Relaxed structures from a DFT study of one Ta atom on free-standing monolayer 1H-MoS2 with Re in place of one Mo

They can include metastable forms and reference structures, such as a clean host or a free molecule. Learned potentials proposed many of the starting structures, and made any amorphous part.

A slab (Mo26ReS54Ta), relaxed in r2SCAN+rVV10:
82
Lattice="14.2758 8.2421 0 -14.2758 8.2421 0 0 0 17" pbc="T T F"
S -0.003 2.13 6.719
S 12.432 7.179 6.719
S 1.845 15.417 6.718
S -7.913 4.568 6.841
S -4.753 4.573 6.849
S 4.75 4.571 6.849
S 7.911 4.568 6.841
S -6.333 7.317 6.838
S -3.171 7.343 6.838
S -0.001 7.348 6.841
S 3.169 7.342 6.839
S 6.331 7.316 6.839
S -7.942 10.071 6.849
S -4.775 10.068 6.839
S -1.585 10.083 6.849
S 1.582 10.083 6.849
S 4.773 10.067 6.838
S 7.939 10.071 6.849
S -3.165 1.827 6.911
S 3.16 1.825 6.911
S -1.604 4.621 6.865
S 1.601 4.62 6.865
S -9.474 7.319 6.865
S 9.472 7.32 6.865
S -3.2 12.787 6.865
S -0.001 12.832 6.911
S 3.199 12.785 6.865
Re 0.002 0 7.388
Mo -4.764 2.75 8.419
Mo 4.76 2.749 8.419
Mo -1.59 2.816 8.449
Mo 1.584 2.814 8.448
Mo -9.478 5.471 8.411
Mo -6.334 5.488 8.401
Mo -3.185 5.527 8.405
Mo -0.001 5.54 8.412
Mo 3.182 5.526 8.405
Mo 6.332 5.487 8.402
Mo 9.477 5.472 8.412
Mo -11.046 8.207 8.449
Mo -7.899 8.236 8.405
Mo -4.76 8.243 8.396
Mo 4.757 8.242 8.396
Mo 7.897 8.236 8.405
Mo 11.043 8.21 8.449
Mo -1.587 8.256 8.402
Mo 1.584 8.256 8.402
Mo -6.358 10.983 8.402
Mo -3.195 10.965 8.405
Mo -0.001 10.986 8.419
Mo 3.193 10.964 8.405
Mo 6.356 10.983 8.401
Mo -1.645 13.704 8.448
Mo 1.644 13.702 8.449
Ta 0.003 0 9.708
S -3.187 1.839 9.969
S 3.181 1.837 9.968
S -7.904 4.562 9.967
S -4.759 4.587 9.968
S 4.756 4.586 9.968
S 7.902 4.563 9.967
S -1.615 4.664 9.97
S 1.612 4.662 9.969
S -9.431 7.308 9.969
S -6.324 7.318 9.96
S 3.174 7.35 9.96
S 6.321 7.317 9.96
S 9.43 7.309 9.97
S -3.177 7.351 9.96
S -0.001 7.359 9.967
S -7.927 10.069 9.968
S -4.779 10.06 9.96
S -1.595 10.071 9.968
S 1.592 10.071 9.968
S 4.777 10.058 9.96
S 7.923 10.069 9.968
S -3.232 12.756 9.969
S -0.001 12.808 9.969
S 3.231 12.754 9.97
S -0.003 2.247 10.281
S -12.329 7.117 10.282
S 12.331 7.121 10.28

A slab (Mo26ReS54Ta), relaxed in r2SCAN+rVV10:
82
Lattice="14.2758 8.2421 0 -14.2758 8.2421 0 0 0 17" pbc="T T F"
S -0.035 1.876 5.775
S 1.582 4.574 5.85
S -11.097 10.045 5.846
S -4.782 10.04 5.849
S -1.58 10.047 5.844
S -3.259 12.778 5.761
S 0.059 12.758 5.777
S 1.632 15.528 5.795
S -1.542 15.561 5.79
S -4.767 4.547 5.882
S -1.605 4.578 5.853
S 4.751 4.562 5.867
S -9.523 7.311 5.878
S -6.357 7.297 5.881
S -3.184 7.308 5.868
S 0.001 7.312 5.866
S 3.177 7.311 5.88
S 6.357 7.314 5.881
S 9.551 7.322 5.865
S -7.941 10.046 5.866
S 1.581 10.046 5.875
S 11.1 10.034 5.863
S 4.762 10.05 5.889
S 7.934 10.051 5.885
S -6.372 12.803 5.851
S 3.185 12.791 5.867
S 6.344 12.796 5.89
Re -14.209 8.263 7.248
Mo -1.591 13.655 7.231
Mo -1.609 2.733 7.392
Mo 1.57 2.722 7.374
Mo -6.347 5.47 7.443
Mo -3.179 5.477 7.426
Mo -0.009 5.476 7.413
Mo 3.163 5.47 7.424
Mo 6.339 5.474 7.424
Mo -11.131 8.228 7.414
Mo -7.941 8.224 7.436
Mo -4.768 8.226 7.425
Mo -1.592 8.226 7.417
Mo 1.582 8.221 7.434
Mo 4.764 8.219 7.441
Mo 7.96 8.22 7.43
Mo 11.197 8.183 7.415
Mo -9.527 10.968 7.419
Mo -6.355 10.972 7.412
Mo -3.182 10.975 7.373
Mo -0.018 10.982 7.407
Mo 3.163 10.97 7.434
Mo 6.347 10.965 7.446
Mo 9.527 10.95 7.434
Mo -4.768 13.723 7.388
Mo 1.572 13.72 7.381
Mo 4.749 13.72 7.436
S -0.038 1.75 8.888
S -3.148 12.85 8.895
S 3.144 1.822 8.959
S -4.749 4.546 8.992
S 1.566 4.532 8.961
S -1.591 4.55 8.967
S 4.75 4.556 8.979
S -9.545 7.318 8.982
S -6.347 7.312 8.991
S -3.177 7.314 8.979
S -0.012 7.303 8.979
S 3.169 7.298 8.989
S 6.368 7.3 8.988
S 9.601 7.293 8.969
S 7.948 10.04 8.996
S 11.147 9.998 8.979
S -7.937 10.063 8.981
S -4.752 10.076 8.962
S -1.609 10.07 8.955
S 1.561 10.064 8.979
S 4.752 10.052 8.997
S -6.338 12.808 8.963
S 3.143 12.815 8.97
S 6.338 12.802 8.999
S -0.054 12.896 8.982
S 1.459 15.545 8.973
Ta -1.037 15.221 9.336
S 12.308 7.491 11.239

A slab (Mo26ReS54Ta, net moment 2 μB), relaxed in r2SCAN+rVV10:
82
Lattice="14.2758 8.2421 0 -14.2758 8.2421 0 0 0 17" pbc="T T F"
S -3.179 1.926 5.777
S 0.006 1.904 5.797
S 3.169 1.864 5.846
S -9.505 7.337 5.849
S 6.323 7.336 5.85
S 9.455 7.285 5.761
S 12.724 7.381 5.79
S 7.93 10.105 5.844
S 1.625 15.529 5.776
S -7.925 4.599 5.866
S -4.767 4.601 5.875
S -1.587 4.617 5.868
S 1.588 4.594 5.88
S 4.748 4.597 5.867
S 7.92 4.577 5.851
S 3.16 7.343 5.882
S -6.337 7.35 5.88
S -3.172 7.353 5.889
S -0.004 7.351 5.891
S -7.932 10.088 5.867
S -4.745 10.102 5.881
S -1.586 10.1 5.886
S 1.573 10.095 5.883
S 4.755 10.085 5.868
S -0.018 12.85 5.863
S 3.18 12.817 5.853
S -3.14 12.865 5.865
Mo 11.048 8.291 7.23
Re 0.069 0.059 7.251
Mo -4.756 2.748 7.407
Mo 1.578 2.743 7.415
Mo -1.589 2.755 7.383
Mo 4.753 2.762 7.419
Mo -9.52 5.509 7.412
Mo -6.347 5.514 7.433
Mo -3.175 5.508 7.435
Mo -0.001 5.507 7.437
Mo 3.17 5.507 7.437
Mo 6.343 5.507 7.412
Mo 9.519 5.506 7.388
Mo -11.115 8.253 7.374
Mo -7.939 8.258 7.424
Mo -4.757 8.271 7.441
Mo -1.588 8.268 7.447
Mo 1.582 8.265 7.444
Mo 4.759 8.254 7.425
Mo 7.932 8.254 7.373
Mo -6.347 11.007 7.423
Mo -3.159 11.038 7.431
Mo -0.01 11.03 7.434
Mo 3.172 11.005 7.426
Mo 6.347 11.005 7.417
Mo 1.581 13.737 7.392
Mo -1.572 13.86 7.415
S 9.573 7.345 8.896
S 1.516 15.589 8.888
S -0.066 1.744 8.976
S -7.939 4.593 8.978
S -4.761 4.575 8.979
S -1.589 4.568 8.971
S 1.583 4.571 8.984
S 4.765 4.591 8.981
S 7.941 4.603 8.963
S -9.548 7.345 8.961
S -6.353 7.35 8.988
S -3.177 7.343 8.997
S -0.002 7.342 9
S 3.177 7.344 8.991
S 6.369 7.343 8.962
S 11.159 10.001 8.982
S -11.107 10.067 8.959
S -7.937 10.09 8.979
S -4.751 10.119 8.988
S -1.589 10.118 8.997
S 1.581 10.111 8.992
S 4.764 10.088 8.979
S 7.934 10.068 8.954
S 3.164 12.843 8.967
S -3.14 12.922 8.969
S -0.025 12.909 8.979
Ta 12.681 7.987 9.337
S -1.59 15.166 11.239

A slab (Mo26ReS54Ta, net moment 2 μB), relaxed in r2SCAN+rVV10:
82
Lattice="14.2758 8.2421 0 -14.2758 8.2421 0 0 0 17" pbc="T T F"
S 0.014 1.887 5.773
S -1.603 4.585 5.848
S 12.62 7.295 5.792
S 1.557 10.06 5.843
S 4.76 10.052 5.847
S 11.075 10.057 5.843
S -0.078 12.77 5.778
S 3.236 12.79 5.761
S 6.35 12.815 5.849
S 1.521 15.571 5.788
S -4.772 4.573 5.864
S 1.584 4.589 5.851
S 4.745 4.558 5.88
S -9.573 7.333 5.863
S -6.378 7.325 5.879
S -3.198 7.322 5.878
S -0.022 7.323 5.864
S 3.162 7.319 5.866
S 6.334 7.308 5.879
S 9.5 7.321 5.875
S -11.121 10.044 5.861
S -7.956 10.062 5.883
S -4.783 10.062 5.887
S -1.602 10.058 5.874
S 7.919 10.057 5.863
S -6.366 12.807 5.888
S -3.206 12.802 5.866
Re 14.186 8.273 7.243
Mo 1.57 13.668 7.233
Mo -1.591 2.732 7.372
Mo 1.587 2.744 7.39
Mo -6.361 5.485 7.421
Mo -3.184 5.481 7.422
Mo -0.012 5.487 7.411
Mo 3.158 5.488 7.423
Mo 6.326 5.481 7.441
Mo 9.505 5.489 7.434
Mo -11.219 8.195 7.413
Mo -7.982 8.231 7.428
Mo -4.786 8.23 7.439
Mo -1.603 8.232 7.432
Mo 1.57 8.238 7.415
Mo 4.746 8.237 7.422
Mo 7.919 8.235 7.433
Mo 11.108 8.239 7.41
Mo -9.549 10.961 7.432
Mo -6.368 10.976 7.444
Mo -3.185 10.981 7.433
Mo -0.004 10.995 7.407
Mo 3.16 10.986 7.371
Mo 6.333 10.983 7.409
Mo 9.505 10.979 7.416
Mo -1.593 13.731 7.38
Mo 4.746 13.735 7.386
S 0.018 1.758 8.885
S 3.128 12.859 8.894
S -3.167 1.832 8.956
S -1.588 4.543 8.959
S -4.772 4.566 8.976
S 1.57 4.561 8.964
S 4.728 4.557 8.99
S 7.917 4.571 8.997
S -9.623 7.305 8.967
S -6.389 7.311 8.986
S -3.191 7.308 8.987
S -0.01 7.313 8.977
S 3.156 7.325 8.976
S 6.326 7.323 8.988
S 9.523 7.329 8.979
S -11.169 10.009 8.978
S -7.97 10.051 8.995
S -4.773 10.063 8.995
S -1.583 10.075 8.978
S 1.588 10.081 8.953
S 4.731 10.087 8.959
S 7.915 10.074 8.978
S -3.164 12.826 8.969
S 6.317 12.819 8.961
S 0.033 12.91 8.984
S -1.483 15.558 8.969
Ta 1.012 15.239 9.336
S -12.322 7.487 11.239

A slab (Mo26ReS54Ta, net moment 2 μB), relaxed in r2SCAN+rVV10:
82
Lattice="14.2758 8.2421 0 -14.2758 8.2421 0 0 0 17" pbc="T T F"
S -12.047 7.221 6.644
S 12.043 7.222 6.643
S 0.002 13.053 6.749
S -0.001 7.308 6.927
S -1.597 10.11 6.888
S 1.595 10.11 6.888
S -3.349 12.771 6.888
S 3.348 12.77 6.888
S -3.217 1.859 7.022
S 3.214 1.859 7.022
S -1.58 4.514 7.004
S 1.578 4.514 7.004
S -7.857 4.584 6.994
S -4.746 4.59 7.001
S 4.744 4.59 7.001
S 7.855 4.584 6.994
S -6.294 7.333 7.005
S -3.161 7.328 6.955
S 3.159 7.328 6.955
S 6.291 7.333 7.005
S -9.327 7.356 7.011
S 9.324 7.356 7.011
S -7.918 10.091 7.021
S -4.793 10.068 6.97
S 4.79 10.068 6.97
S 7.916 10.091 7.021
Re -0.002 15.521 6.993
S -0.002 1.48 7.178
Mo -1.8 13.784 8.336
Mo 1.798 13.783 8.337
Mo -0.002 11.088 8.385
Mo -9.434 5.492 8.534
Mo -3.152 5.513 8.536
Mo -0.001 5.489 8.521
Mo 3.149 5.513 8.535
Mo 9.432 5.492 8.534
Mo -10.926 8.277 8.548
Mo -4.718 8.253 8.539
Mo -1.567 8.277 8.469
Mo 1.565 8.277 8.469
Mo 4.716 8.253 8.539
Mo 10.923 8.277 8.548
Mo -3.187 11.002 8.478
Mo 3.185 11.002 8.478
Mo -1.621 2.712 8.605
Mo 1.619 2.712 8.605
Mo -4.778 2.779 8.58
Mo 4.776 2.779 8.58
Mo -6.303 5.511 8.571
Mo 6.301 5.511 8.57
Mo -7.836 8.261 8.59
Mo 7.834 8.261 8.59
Mo -6.347 11.008 8.56
Mo 6.345 11.008 8.56
Ta -0.002 0.019 9.161
S -0.001 12.976 9.826
S -0.001 7.365 10.038
S -1.524 10.154 9.985
S 1.522 10.154 9.985
S -3.197 12.818 10.032
S 3.195 12.818 10.033
S -7.898 4.588 10.123
S -4.722 4.616 10.125
S -1.588 4.608 10.098
S 1.586 4.608 10.097
S 4.72 4.616 10.124
S 7.895 4.588 10.123
S -9.401 7.32 10.127
S -6.261 7.341 10.136
S 6.258 7.341 10.136
S 9.399 7.32 10.127
S -3.107 7.367 10.072
S 3.104 7.367 10.071
S -11.046 10.085 10.138
S -7.899 10.105 10.14
S -4.718 10.094 10.083
S 4.716 10.094 10.083
S 7.897 10.105 10.14
S 11.044 10.085 10.138
S -12.426 7.226 10.163
S 12.423 7.225 10.163
S -0.001 2.076 10.357

A slab (Mo26ReS54Ta), relaxed in r2SCAN+rVV10:
82
Lattice="14.2758 8.2421 0 -14.2758 8.2421 0 0 0 17" pbc="T T F"
S 3.57 12.668 6.669
S -0.027 2.115 6.814
S 3.157 1.902 6.911
S -7.758 4.558 6.874
S -4.695 4.604 6.932
S 4.707 4.623 6.939
S -1.601 4.695 6.94
S 1.579 4.706 6.926
S -6.334 7.343 6.917
S -12.706 7.394 6.899
S -9.473 7.367 6.879
S -3.182 7.4 6.943
S -0.018 7.421 6.945
S 3.171 7.389 6.931
S 4.866 10.014 6.897
S -7.968 10.107 6.934
S 1.593 10.118 6.926
S 7.99 10.062 6.943
S 0.278 12.825 6.887
S -3.163 1.851 6.975
S 7.813 4.582 6.975
S 6.355 7.324 6.954
S 9.489 7.321 7.018
S -4.839 10.074 6.975
S -1.646 10.168 6.987
S -3.433 12.754 6.986
S -1.633 15.49 7.036
Mo 2.181 13.564 8.253
Mo -9.335 5.476 8.404
Mo -11.072 8.294 8.432
Mo 3.303 10.973 8.415
Ta -0.009 0.489 8.498
Mo -4.733 2.784 8.509
Mo 4.714 2.784 8.489
Mo -1.614 2.888 8.514
Mo 1.596 2.888 8.483
Mo -6.278 5.508 8.475
Mo 6.26 5.508 8.524
Mo -3.166 5.577 8.503
Mo -0.009 5.593 8.499
Mo 3.148 5.577 8.496
Mo -4.801 8.247 8.506
Mo 4.783 8.248 8.493
Mo -7.934 8.256 8.467
Mo -1.613 8.317 8.51
Mo 1.595 8.316 8.489
Mo 7.916 8.256 8.533
Mo -6.433 10.991 8.53
Mo -0.009 11.036 8.499
Mo 6.415 10.992 8.469
Re -0.009 14.518 8.499
Mo 9.316 5.476 8.595
Mo 11.054 8.295 8.566
Mo -3.321 10.973 8.585
Mo -2.199 13.564 8.745
S 3.144 1.85 10.022
S -7.831 4.582 10.024
S -9.508 7.322 9.981
S -6.373 7.324 10.045
S 4.821 10.074 10.025
S 1.628 10.168 10.013
S 3.414 12.754 10.014
S 1.614 15.49 9.961
S -3.175 1.902 10.087
S -4.725 4.623 10.06
S 4.676 4.604 10.067
S 7.739 4.558 10.125
S -1.597 4.706 10.072
S 1.583 4.695 10.058
S 6.316 7.343 10.083
S -3.189 7.389 10.068
S 0 7.421 10.054
S 3.164 7.4 10.056
S 9.455 7.367 10.12
S 12.689 7.395 10.098
S -4.884 10.014 10.103
S -8.008 10.062 10.056
S -1.61 10.118 10.072
S 7.951 10.107 10.065
S -0.296 12.825 10.111
S 0.009 2.115 10.183
S -3.588 12.668 10.331

A slab (Mo26ReS54Ta), relaxed in r2SCAN+rVV10:
82
Lattice="14.2758 8.2421 0 -14.2758 8.2421 0 0 0 17" pbc="T T F"
S -3.579 12.666 6.671
S 0.016 2.113 6.815
S -3.167 1.9 6.913
S -4.717 4.621 6.94
S 4.685 4.603 6.932
S 7.748 4.557 6.875
S -1.589 4.704 6.927
S 1.591 4.693 6.941
S 6.325 7.341 6.918
S -3.181 7.387 6.931
S 0.008 7.419 6.946
S 3.173 7.398 6.944
S 9.464 7.365 6.881
S 12.695 7.392 6.902
S -4.876 10.012 6.897
S -8 10.061 6.943
S -1.603 10.116 6.927
S 7.959 10.105 6.936
S -0.288 12.823 6.888
S 3.153 1.849 6.976
S -7.823 4.58 6.975
S -9.5 7.32 7.017
S -6.365 7.322 6.954
S 4.83 10.071 6.976
S 1.636 10.166 6.987
S 3.423 12.751 6.984
S 1.621 15.489 7.037
Mo -2.19 13.561 8.256
Mo 9.325 5.474 8.406
Mo 11.062 8.293 8.435
Mo -3.313 10.971 8.415
Ta -0.001 0.487 8.5
Mo -4.725 2.782 8.491
Mo 4.723 2.782 8.509
Mo -1.606 2.886 8.485
Mo 1.604 2.886 8.515
Mo -6.27 5.506 8.525
Mo 6.268 5.506 8.476
Mo -3.158 5.575 8.497
Mo -0.001 5.591 8.5
Mo 3.156 5.575 8.504
Mo -4.793 8.246 8.494
Mo 4.791 8.246 8.507
Mo -7.926 8.254 8.532
Mo -1.605 8.315 8.489
Mo 1.603 8.314 8.511
Mo 7.924 8.254 8.468
Mo -6.425 10.99 8.47
Mo -0.001 11.034 8.5
Mo 6.423 10.99 8.531
Re -0.001 14.517 8.5
Mo -9.327 5.474 8.594
Mo -11.064 8.293 8.566
Mo 3.311 10.971 8.585
Mo 2.188 13.561 8.743
S -3.155 1.849 10.024
S 7.821 4.58 10.025
S 6.363 7.322 10.047
S 9.498 7.32 9.983
S -4.832 10.071 10.025
S -1.638 10.166 10.013
S -3.425 12.752 10.015
S -1.624 15.489 9.963
S 3.165 1.9 10.087
S -7.75 4.557 10.125
S -4.687 4.603 10.068
S 4.715 4.621 10.061
S -1.593 4.693 10.06
S 1.587 4.704 10.073
S -6.327 7.341 10.083
S -12.697 7.392 10.098
S -9.466 7.365 10.119
S -3.175 7.398 10.057
S -0.01 7.419 10.054
S 3.179 7.387 10.069
S 4.874 10.012 10.103
S -7.961 10.105 10.065
S 1.601 10.116 10.073
S 7.998 10.061 10.057
S 0.286 12.823 10.111
S -0.018 2.113 10.185
S 3.577 12.667 10.329

A slab (Mo26ReS54Ta), relaxed in r2SCAN+rVV10:
82
Lattice="14.2758 8.2421 0 -14.2758 8.2421 0 0 0 17" pbc="T T F"
S -0.001 2.083 6.572
S -7.907 4.575 6.745
S -4.722 4.583 6.741
S -1.59 4.625 6.747
S 1.588 4.625 6.747
S 4.72 4.582 6.741
S 7.905 4.575 6.745
S -6.296 7.324 6.725
S 6.294 7.324 6.725
S -7.929 10.084 6.731
S 7.927 10.084 6.731
S -9.492 7.314 6.792
S 9.49 7.314 6.792
S -3.122 7.369 6.779
S -0.001 7.381 6.81
S 3.12 7.369 6.779
S -11.081 10.026 6.766
S 11.079 10.026 6.766
S -4.732 10.088 6.78
S 4.73 10.088 6.779
S -1.715 15.465 6.826
S 1.714 15.465 6.825
S -1.527 10.16 6.885
S 1.525 10.16 6.885
S -3.183 12.823 6.855
S 3.181 12.823 6.854
S -0.001 12.98 7.093
Re 0 0.116 7.814
Mo -4.756 2.749 8.3
Mo 4.754 2.749 8.301
Mo -1.605 2.754 8.261
Mo 1.602 2.754 8.261
Mo -6.308 5.49 8.29
Mo -3.157 5.513 8.315
Mo -0.001 5.509 8.324
Mo 3.154 5.513 8.315
Mo 6.305 5.49 8.29
Mo -7.868 8.245 8.281
Mo -4.74 8.24 8.313
Mo 4.738 8.24 8.313
Mo 7.866 8.245 8.281
Mo -6.364 10.99 8.305
Mo 6.362 10.99 8.305
Mo -9.437 5.464 8.354
Mo 9.435 5.464 8.355
Mo -11.031 8.224 8.406
Mo 11.028 8.224 8.406
Mo -1.575 8.274 8.384
Mo 1.573 8.275 8.384
Mo -3.199 10.985 8.395
Mo 3.197 10.985 8.394
Mo -0.001 11.069 8.504
Mo -1.819 13.755 8.601
Mo 1.817 13.755 8.601
S -0.001 1.601 9.662
S -3.179 1.863 9.873
S 3.176 1.863 9.873
S -7.841 4.56 9.879
S -4.739 4.58 9.857
S -1.581 4.554 9.853
S 1.579 4.554 9.853
S 4.737 4.58 9.858
S 7.839 4.56 9.879
S -9.34 7.333 9.869
S -6.309 7.314 9.852
S -3.175 7.325 9.894
S -0.001 7.315 9.923
S 3.173 7.325 9.894
S 6.307 7.314 9.852
S 9.338 7.333 9.869
S -4.813 10.042 9.89
S 4.811 10.043 9.889
S -7.935 10.07 9.851
S 7.932 10.07 9.851
S -1.61 10.086 9.983
S 1.608 10.086 9.983
S -3.384 12.719 10.013
S 3.382 12.719 10.013
Ta 0 15.565 9.988
S -0.001 13.014 10.121
S -12.006 7.122 10.428
S 12.005 7.122 10.426

A slab (Mo26ReS54Ta, net moment 2 μB), relaxed in r2SCAN+rVV10:
82
Lattice="14.2758 8.2421 0 -14.2758 8.2421 0 0 0 17" pbc="T T F"
S -3.453 12.689 6.848
S 7.785 4.524 6.932
S -4.709 4.552 6.943
S -1.593 4.641 6.939
S 4.666 4.557 6.944
S 1.533 4.852 6.851
S -12.433 7.234 6.931
S -9.276 7.171 6.859
S 12.459 7.205 6.864
S -6.278 7.271 6.933
S 6.295 7.284 6.934
S 9.421 7.269 6.944
S -3.165 7.353 6.935
S 3.147 7.407 6.94
S -0.043 7.46 6.934
S -8.006 10.037 6.947
S -4.855 10.018 6.936
S 4.799 10.033 6.935
S 7.952 10.011 6.94
S 11.09 10.049 6.945
S -1.632 10.148 6.947
S 1.56 10.15 6.949
S 3.35 12.714 6.87
S 6.463 12.723 6.93
S 3.035 1.772 6.999
S -0.013 1.957 6.977
S -0.062 12.965 7.021
Re 1.342 0.788 8.5
Mo 4.688 2.731 8.5
Mo -1.666 2.807 8.5
Mo 1.485 3.225 8.5
Mo -6.28 5.442 8.5
Mo 9.349 5.407 8.5
Mo -3.157 5.53 8.5
Mo 6.241 5.46 8.5
Mo 3.123 5.586 8.5
Mo -0.027 5.653 8.5
Mo -10.694 7.989 8.5
Mo -7.852 8.177 8.5
Mo -4.758 8.213 8.5
Mo 4.753 8.238 8.5
Mo 7.875 8.182 8.5
Mo 10.985 8.221 8.5
Mo -1.622 8.323 8.5
Mo 1.556 8.329 8.5
Mo -6.441 10.943 8.5
Mo 6.395 10.924 8.5
Mo -3.31 10.951 8.5
Mo 3.237 10.96 8.5
Mo 9.527 10.955 8.5
Mo -0.041 11.065 8.5
Mo -2.062 13.552 8.5
Mo 1.9 13.565 8.5
Mo 4.915 13.629 8.5
Ta -0.132 15.142 8.499
S 3.035 1.772 10.001
S -0.012 1.956 10.022
S -0.062 12.965 9.978
S 7.785 4.524 10.068
S -4.709 4.551 10.058
S -1.593 4.641 10.061
S 4.666 4.557 10.057
S 1.533 4.852 10.149
S -12.433 7.234 10.068
S -9.277 7.171 10.141
S 12.459 7.205 10.135
S -6.278 7.271 10.067
S 6.295 7.285 10.066
S 9.421 7.269 10.056
S -3.165 7.353 10.065
S 3.147 7.407 10.061
S -0.043 7.46 10.066
S -8.006 10.037 10.054
S -4.855 10.018 10.065
S 4.799 10.033 10.065
S 7.952 10.011 10.06
S 11.09 10.049 10.055
S -1.631 10.148 10.053
S 1.56 10.15 10.051
S 3.35 12.714 10.13
S 6.463 12.723 10.07
S -3.453 12.689 10.152

A slab (Mo26ReS54Ta, net moment 2 μB), relaxed in r2SCAN+rVV10:
82
Lattice="14.2758 8.2421 0 -14.2758 8.2421 0 0 0 17" pbc="T T F"
S -1.799 15.437 6.644
S -0.046 2.101 6.839
S 1.805 15.38 6.838
S -3.212 1.866 6.863
S -4.803 4.582 6.861
S -1.64 4.674 6.873
S 6.342 7.238 6.929
S -6.384 7.343 6.917
S -0.026 7.341 6.877
S 3.175 7.27 6.917
S 9.49 7.302 6.904
S -3.229 7.383 6.864
S 1.575 10.02 6.86
S 4.788 9.983 6.864
S 7.916 10.013 6.876
S -4.829 10.101 6.929
S -1.638 10.078 6.876
S 3.235 12.713 6.873
S -3.199 12.796 6.903
S 0.018 12.755 6.863
S 6.353 12.777 6.877
S 4.72 4.474 7.016
S 1.577 4.591 6.968
S -9.504 7.298 6.968
S -8.033 10.079 7.016
S -6.379 12.792 6.963
S -11.238 9.987 7.174
Ta -0.017 16.464 7.84
Mo -6.361 5.475 8.44
Mo -3.237 5.559 8.41
Mo 1.569 8.224 8.44
Mo -1.623 8.261 8.429
Mo 11.116 8.279 8.397
Mo -0.019 10.948 8.42
Mo 3.203 10.887 8.41
Mo 6.35 10.935 8.43
Mo 9.479 10.98 8.421
Mo -1.54 13.716 8.396
Mo -1.707 2.875 8.453
Mo 3.154 5.49 8.523
Mo 6.324 5.45 8.532
Mo -0.041 5.559 8.466
Mo -7.936 8.215 8.523
Mo 4.769 8.191 8.461
Mo 7.925 8.204 8.465
Mo -4.79 8.263 8.461
Mo -6.386 10.98 8.532
Mo -3.2 10.99 8.465
Mo 1.645 13.555 8.452
Mo -4.755 13.73 8.48
Mo 4.801 13.656 8.466
Mo -9.603 10.93 8.616
Mo 1.44 2.899 8.664
Mo -11.038 8.026 8.664
S -1.282 15.735 9.821
S -4.782 4.573 9.979
S -1.708 4.72 9.99
S -6.325 7.291 10.03
S 3.159 7.348 10.03
S 6.348 7.305 10.046
S 9.576 7.343 9.997
S -3.205 7.359 9.995
S -0.043 7.379 10.006
Re -13.442 8.714 10.007
S 1.577 10.043 9.979
S 4.778 10.015 9.995
S 7.926 10.047 10
S -4.767 10.074 10.046
S -1.604 10.07 9.999
S 11.057 10.088 9.979
S 3.242 12.631 9.989
S 6.377 12.744 10.006
S -0.003 12.76 9.978
S -3.12 12.85 9.997
S 4.721 4.56 10.113
S 1.541 4.747 10.112
S -9.386 7.19 10.112
S -7.958 10.037 10.113
S -6.33 12.821 10.073
S -11.304 9.949 10.253
S -0.232 2.432 10.355
S 1.998 15.053 10.356

A slab (Mo26ReS54Ta, net moment 2 μB), relaxed in r2SCAN+rVV10:
82
Lattice="14.2758 8.2421 0 -14.2758 8.2421 0 0 0 17" pbc="T T F"
S -12.319 7.505 5.76
Ta 1.025 15.242 7.664
S -3.155 1.839 8.043
S -1.577 4.55 8.04
S -4.761 4.573 8.023
S 1.581 4.568 8.035
S 4.739 4.563 8.009
S 7.928 4.578 8.003
S -9.612 7.312 8.033
S -6.378 7.318 8.013
S -3.179 7.315 8.013
S 0.001 7.32 8.023
S 3.167 7.331 8.023
S 6.337 7.329 8.011
S 9.535 7.336 8.019
S -11.157 10.016 8.022
S -7.958 10.057 8.005
S -4.762 10.069 8.004
S -1.572 10.082 8.022
S 1.6 10.087 8.047
S 4.742 10.094 8.04
S 7.927 10.081 8.021
S -3.153 12.832 8.031
S 6.328 12.825 8.038
S 0.045 12.915 8.017
S -1.47 15.563 8.029
S 0.028 1.766 8.114
S 3.139 12.866 8.106
Mo -1.58 2.739 9.627
Mo 1.599 2.751 9.61
Mo -9.518 5.499 9.614
Mo -6.349 5.492 9.578
Mo -3.173 5.488 9.578
Mo -0.001 5.493 9.589
Mo 3.169 5.495 9.576
Mo 6.337 5.488 9.558
Mo 9.516 5.496 9.565
Mo -11.207 8.201 9.586
Mo -7.971 8.238 9.571
Mo -4.774 8.237 9.56
Mo -1.592 8.239 9.568
Mo 1.581 8.244 9.584
Mo 4.758 8.244 9.577
Mo 7.931 8.242 9.566
Mo 11.12 8.245 9.588
Mo -9.538 10.968 9.567
Mo -6.357 10.983 9.555
Mo -3.173 10.988 9.567
Mo 0.008 11 9.593
Mo 3.172 10.992 9.629
Mo 6.345 10.99 9.59
Mo 9.517 10.985 9.583
Mo -1.582 13.738 9.62
Re 14.199 8.28 9.755
Mo 1.581 13.673 9.769
S -4.761 4.579 11.135
S 1.595 4.596 11.148
S 4.756 4.565 11.119
S -9.562 7.34 11.137
S -6.367 7.332 11.121
S -3.187 7.329 11.121
S -0.011 7.33 11.135
S 3.174 7.326 11.134
S 6.346 7.315 11.12
S 9.512 7.328 11.124
S -11.11 10.051 11.138
S -7.945 10.069 11.116
S -4.772 10.068 11.113
S -1.591 10.064 11.126
S 7.931 10.064 11.136
S -6.354 12.813 11.112
S -3.195 12.809 11.134
S 0.025 1.893 11.226
S -7.914 4.579 11.15
S -1.592 4.591 11.152
S 12.633 7.302 11.207
S 1.569 10.066 11.157
S 4.771 10.058 11.152
S 11.087 10.063 11.156
S -0.068 12.776 11.223
S 3.248 12.796 11.24
S 1.532 15.578 11.211
